Relaxed structures from a DFT study of the etch step CHF3(g) → CHF2 (on 1 O) + F (on 1 Ga) (CHF3 breaking its C-F bond) on bare amorphous InGaZnO4

They can include metastable forms and reference structures, such as a clean host or a free molecule. Learned potentials proposed many of the starting structures, and made any amorphous part.

A slab (Ga12H6In12O51Zn12), relaxed in r2SCAN+rVV10 with the first 49 atoms held:
93
Lattice="10.829 0 0 0.3179 10.7511 0 0 0 27.5" pbc="T T F"
H 6.159 1.301 6.038
H 9.985 6.903 6
O 6.706 1.677 6.732
H 1.831 8.44 6.737
O 10.09 6.826 6.95
O 8.868 9.608 7.05
H 6.772 5.285 7.134
O 2.513 8.651 7.381
H 3.297 10.146 7.561
Zn 3.717 7.121 7.902
Zn 6.086 3.032 8.03
O 6.423 4.947 7.963
O 2.601 5.678 8.016
In 7.698 0.346 8.124
Zn 0.766 6.134 8.088
Ga 9.493 8.29 8.071
O 3.888 10.652 8.162
O 5.386 7.717 8.442
O 4.489 2.702 9.114
O 0.259 7.92 9.051
O 1.716 3.176 9.243
Zn 1.709 9.127 9.236
Ga 4.83 9.322 9.173
O 7.258 2.042 9.269
In 2.622 1.39 9.402
H 9.552 5.044 9.396
O 10.501 5.272 9.447
O 6.345 10.305 9.376
O 8.415 7.617 9.45
In 3.377 4.463 9.578
In 6.727 6.307 9.645
O 9.246 10.389 9.787
O 0.994 0.127 9.881
O 3.435 8.629 10.243
In 5.629 1.426 10.6
O 8.09 4.944 10.619
O 4.987 5.459 10.582
Ga 10.218 0.599 10.681
O 9.913 2.411 10.734
Zn 8.079 2.971 10.749
In 10.23 7.105 10.838
In 7.68 9.351 10.783
In 0.573 3.853 10.89
O 3.678 0.929 11.12
O 2.184 5.177 11.183
Zn 4.381 7.154 11.381
O 6.287 7.765 11.385
O 6.467 2.804 11.964
Zn 2.419 8.977 11.968
O 6.562 0.066 12.006
O 0.614 8.41 11.985
O 10.431 5.525 12.19
O 8.836 8.293 12.177
Zn 5.691 4.554 12.29
O 1.505 2.471 12.414
Ga 8.695 5.002 12.422
O 9.991 0.29 12.535
Ga 2.92 1.267 12.793
O 3.229 7.311 12.914
Ga 7.111 7.515 13.12
Ga 10.217 9.247 13.07
In 2.364 5.39 13.227
O 7.148 5.663 13.158
O 9.022 3.419 13.302
O 2.86 10.265 13.287
In 10.663 2.052 13.632
O 4.258 4.572 13.601
In 6.38 1.177 13.674
O 4.342 1.689 13.897
O 5.775 8.385 14.241
Zn 3.887 8.469 14.356
O 8.342 7.831 14.551
O 1.205 4.709 14.807
O 6.531 2.894 14.926
Ga 4.69 3.293 14.853
O 10.67 9.585 14.865
O 1.366 1.504 15.022
Ga 8.269 3.387 15.03
Zn 1.887 10.416 15.01
O 7.448 10.626 15.226
Zn 9.001 0.11 15.415
O 9.376 1.939 15.372
Ga 7.019 8.872 15.535
O 2.505 8.736 15.661
O 8.848 4.95 15.825
Zn 0.82 8.042 15.82
Ga 8.58 6.805 16.09
In 1.948 3.083 16.239
Ga 10.739 5.04 16.16
O 3.897 3.332 16.437
O 10.436 6.847 16.471
O 7.396 7.846 16.99
O 0.475 3.852 17.353

A slab (CF3Ga12H7In12O51Zn12), relaxed in r2SCAN+rVV10 with the first 49 atoms held:
98
Lattice="10.829 0 0 0.3179 10.7511 0 0 0 27.5" pbc="T T F"
H 6.159 1.301 6.038
H 9.985 6.903 6
O 6.706 1.677 6.732
H 1.831 8.44 6.737
O 10.09 6.826 6.95
O 8.868 9.608 7.05
H 6.772 5.285 7.134
O 2.513 8.651 7.381
H 3.297 10.146 7.561
Zn 3.717 7.121 7.902
Zn 6.086 3.032 8.03
O 6.423 4.947 7.963
O 2.601 5.678 8.016
In 7.698 0.346 8.124
Zn 0.766 6.134 8.088
Ga 9.493 8.29 8.071
O 3.888 10.652 8.162
O 5.386 7.717 8.442
O 4.489 2.702 9.114
O 0.259 7.92 9.051
O 1.716 3.176 9.243
Zn 1.709 9.127 9.236
Ga 4.83 9.322 9.173
O 7.258 2.042 9.269
In 2.622 1.39 9.402
H 9.552 5.044 9.396
O 10.501 5.272 9.447
O 6.345 10.305 9.376
O 8.415 7.617 9.45
In 3.377 4.463 9.578
In 6.727 6.307 9.645
O 9.246 10.389 9.787
O 0.994 0.127 9.881
O 3.435 8.629 10.243
In 5.629 1.426 10.6
O 8.09 4.944 10.619
O 4.987 5.459 10.582
Ga 10.218 0.599 10.681
O 9.913 2.411 10.734
Zn 8.079 2.971 10.749
In 10.23 7.105 10.838
In 7.68 9.351 10.783
In 0.573 3.853 10.89
O 3.678 0.929 11.12
O 2.184 5.177 11.183
Zn 4.381 7.154 11.381
O 6.287 7.765 11.385
O 6.467 2.804 11.964
Zn 2.419 8.977 11.968
O 6.561 0.066 12.006
O 0.613 8.412 11.983
O 10.433 5.527 12.193
O 8.833 8.292 12.179
Zn 5.694 4.553 12.285
O 1.503 2.467 12.409
Ga 8.695 5.006 12.418
O 9.986 0.286 12.529
Ga 2.919 1.265 12.795
O 3.233 7.313 12.917
Ga 7.114 7.516 13.121
Ga 10.215 9.246 13.074
In 2.369 5.394 13.225
O 7.149 5.662 13.16
O 9.021 3.418 13.292
O 2.87 10.259 13.29
In 10.652 2.039 13.617
O 4.26 4.571 13.597
In 6.387 1.163 13.681
O 4.344 1.686 13.9
O 5.785 8.39 14.246
Zn 3.893 8.478 14.356
O 8.351 7.821 14.553
Ga 4.697 3.293 14.847
O 1.222 4.709 14.815
O 6.534 2.889 14.929
O 10.68 9.579 14.858
O 1.363 1.498 14.995
Ga 8.269 3.392 15.014
Zn 1.883 10.406 15.011
O 7.469 10.625 15.23
O 9.381 1.953 15.377
Zn 9.024 0.103 15.5
Ga 7.034 8.874 15.536
O 2.513 8.732 15.667
O 8.851 4.946 15.827
Zn 0.82 8.051 15.832
Ga 10.743 5.029 16.145
Ga 8.593 6.806 16.096
In 1.962 3.061 16.212
O 3.902 3.342 16.433
O 10.45 6.832 16.48
O 7.414 7.851 16.996
O 0.443 3.792 17.316
F 9.759 0.001 17.645
H 10.174 2.009 17.722
F 0.93 0.801 17.976
C 10.458 1.07 18.198
F 10.235 1.036 19.495

A slab (CF3Ga12H7In12O51Zn12), relaxed in r2SCAN+rVV10 with the first 49 atoms held:
98
Lattice="10.829 0 0 0.3179 10.7511 0 0 0 27.5" pbc="T T F"
H 6.159 1.301 6.038
H 9.985 6.903 6
O 6.706 1.677 6.732
H 1.831 8.44 6.737
O 10.09 6.826 6.95
O 8.868 9.608 7.05
H 6.772 5.285 7.134
O 2.513 8.651 7.381
H 3.297 10.146 7.561
Zn 3.717 7.121 7.902
Zn 6.086 3.032 8.03
O 6.423 4.947 7.963
O 2.601 5.678 8.016
In 7.698 0.346 8.124
Zn 0.766 6.134 8.088
Ga 9.493 8.29 8.071
O 3.888 10.652 8.162
O 5.386 7.717 8.442
O 4.489 2.702 9.114
O 0.259 7.92 9.051
O 1.716 3.176 9.243
Zn 1.709 9.127 9.236
Ga 4.83 9.322 9.173
O 7.258 2.042 9.269
In 2.622 1.39 9.402
H 9.552 5.044 9.396
O 10.501 5.272 9.447
O 6.345 10.305 9.376
O 8.415 7.617 9.45
In 3.377 4.463 9.578
In 6.727 6.307 9.645
O 9.246 10.389 9.787
O 0.994 0.127 9.881
O 3.435 8.629 10.243
In 5.629 1.426 10.6
O 8.09 4.944 10.619
O 4.987 5.459 10.582
Ga 10.218 0.599 10.681
O 9.913 2.411 10.734
Zn 8.079 2.971 10.749
In 10.23 7.105 10.838
In 7.68 9.351 10.783
In 0.573 3.853 10.89
O 3.678 0.929 11.12
O 2.184 5.177 11.183
Zn 4.381 7.154 11.381
O 6.287 7.765 11.385
O 6.467 2.804 11.964
Zn 2.419 8.977 11.968
O 6.567 0.069 12.003
O 0.615 8.41 11.984
O 10.431 5.525 12.193
O 8.836 8.291 12.176
Zn 5.695 4.558 12.282
O 1.506 2.466 12.401
Ga 8.694 5.004 12.422
O 9.987 0.288 12.534
Ga 2.917 1.262 12.796
O 3.23 7.312 12.913
Ga 7.112 7.518 13.124
Ga 10.216 9.243 13.07
In 2.357 5.4 13.227
O 7.149 5.664 13.161
O 9.014 3.416 13.297
O 2.875 10.256 13.291
In 10.663 2.053 13.617
O 4.26 4.589 13.599
In 6.385 1.172 13.673
O 4.346 1.696 13.891
O 5.783 8.391 14.235
Zn 3.894 8.476 14.356
O 8.343 7.835 14.554
Ga 4.694 3.306 14.831
O 1.211 4.695 14.809
O 6.531 2.884 14.947
O 10.678 9.579 14.862
O 1.373 1.492 14.987
Ga 8.272 3.386 15.028
Zn 1.895 10.4 15.019
O 7.476 10.631 15.217
Zn 9.026 0.116 15.405
O 9.392 1.948 15.374
Ga 7.011 8.885 15.54
O 2.493 8.705 15.646
O 8.849 4.946 15.828
Zn 0.812 8.023 15.813
Ga 8.579 6.807 16.09
In 1.944 3.045 16.231
Ga 10.743 5.029 16.164
O 3.908 3.28 16.426
O 10.432 6.834 16.479
F 4.871 10.283 16.461
O 7.394 7.85 16.99
H 4.769 1.384 17.254
O 0.493 3.843 17.355
C 4.289 0.425 17.454
F 2.942 0.588 17.47
F 4.969 10.628 18.601

A slab (CF3Ga12H7In12O51Zn12), relaxed in r2SCAN+rVV10 with the first 49 atoms held:
98
Lattice="10.829 0 0 0.3179 10.7511 0 0 0 27.5" pbc="T T F"
H 6.159 1.301 6.038
H 9.985 6.903 6
O 6.706 1.677 6.732
H 1.831 8.44 6.737
O 10.09 6.826 6.95
O 8.868 9.608 7.05
H 6.772 5.285 7.134
O 2.513 8.651 7.381
H 3.297 10.146 7.561
Zn 3.717 7.121 7.902
Zn 6.086 3.032 8.03
O 6.423 4.947 7.963
O 2.601 5.678 8.016
In 7.698 0.346 8.124
Zn 0.766 6.134 8.088
Ga 9.493 8.29 8.071
O 3.888 10.652 8.162
O 5.386 7.717 8.442
O 4.489 2.702 9.114
O 0.259 7.92 9.051
O 1.716 3.176 9.243
Zn 1.709 9.127 9.236
Ga 4.83 9.322 9.173
O 7.258 2.042 9.269
In 2.622 1.39 9.402
H 9.552 5.044 9.396
O 10.501 5.272 9.447
O 6.345 10.305 9.376
O 8.415 7.617 9.45
In 3.377 4.463 9.578
In 6.727 6.307 9.645
O 9.246 10.389 9.787
O 0.994 0.127 9.881
O 3.435 8.629 10.243
In 5.629 1.426 10.6
O 8.09 4.944 10.619
O 4.987 5.459 10.582
Ga 10.218 0.599 10.681
O 9.913 2.411 10.734
Zn 8.079 2.971 10.749
In 10.23 7.105 10.838
In 7.68 9.351 10.783
In 0.573 3.853 10.89
O 3.678 0.929 11.12
O 2.184 5.177 11.183
Zn 4.381 7.154 11.381
O 6.287 7.765 11.385
O 6.467 2.804 11.964
Zn 2.419 8.977 11.968
O 6.556 0.063 12.003
O 0.614 8.411 11.987
O 10.43 5.527 12.191
O 8.836 8.298 12.179
Zn 5.69 4.551 12.288
O 1.509 2.467 12.412
Ga 8.695 5.001 12.419
O 9.997 0.29 12.532
Ga 2.924 1.264 12.797
O 3.237 7.311 12.92
Ga 7.107 7.508 13.114
Ga 10.22 9.251 13.078
In 2.368 5.389 13.227
O 7.146 5.658 13.158
O 9.02 3.415 13.291
O 2.871 10.258 13.29
In 10.667 2.047 13.628
O 4.26 4.569 13.603
In 6.396 1.175 13.672
O 4.352 1.684 13.897
O 5.789 8.371 14.267
Zn 3.895 8.469 14.362
O 8.345 7.807 14.539
O 1.206 4.69 14.797
O 6.539 2.892 14.929
Ga 4.697 3.287 14.851
O 10.673 9.579 14.87
O 1.379 1.496 15.015
Ga 8.277 3.384 15.02
Zn 1.894 10.407 15.012
O 7.484 10.631 15.206
O 9.402 1.96 15.373
Zn 9.04 0.128 15.509
Ga 7.061 8.886 15.521
O 2.527 8.739 15.679
O 8.858 4.941 15.829
Zn 0.83 8.07 15.867
Ga 8.609 6.79 16.061
In 1.958 3.071 16.228
Ga 10.756 5.028 16.158
O 3.907 3.33 16.438
O 10.451 6.834 16.472
O 7.516 7.91 17.007
O 0.505 3.858 17.361
F 9.393 10.629 17.769
F 11.034 9.239 18.093
H 9.078 8.705 18.277
C 9.773 9.52 18.492
F 9.807 9.87 19.76
